Relaxed surfaces of Pt2W2C (P63/mmc)

Miller indices refer to the conventional cell with roughly a = 2.9 Å, c = 19.1 Å. A slab's termination, or an adsorbate's site, needn't be the most stable one. Unless it was free, the lattice is the bulk crystal's, which may come from another functional.

A (0001) slab (2 C, 4 Pt and 4 W atoms), relaxed in r2SCAN:
10
Lattice="2.8694 0 0 -1.4347 2.485 0 0 0 31.296" pbc="T T F"
Pt 0 1.657 7.411
W 1.435 0.828 9.524
C 0 1.657 10.921
W 1.435 0.828 12.309
Pt 0 1.657 14.452
Pt 1.435 0.828 16.844
W 0 1.657 18.987
C 1.435 0.828 20.376
W 0 1.657 21.772
Pt 1.435 0.828 23.885
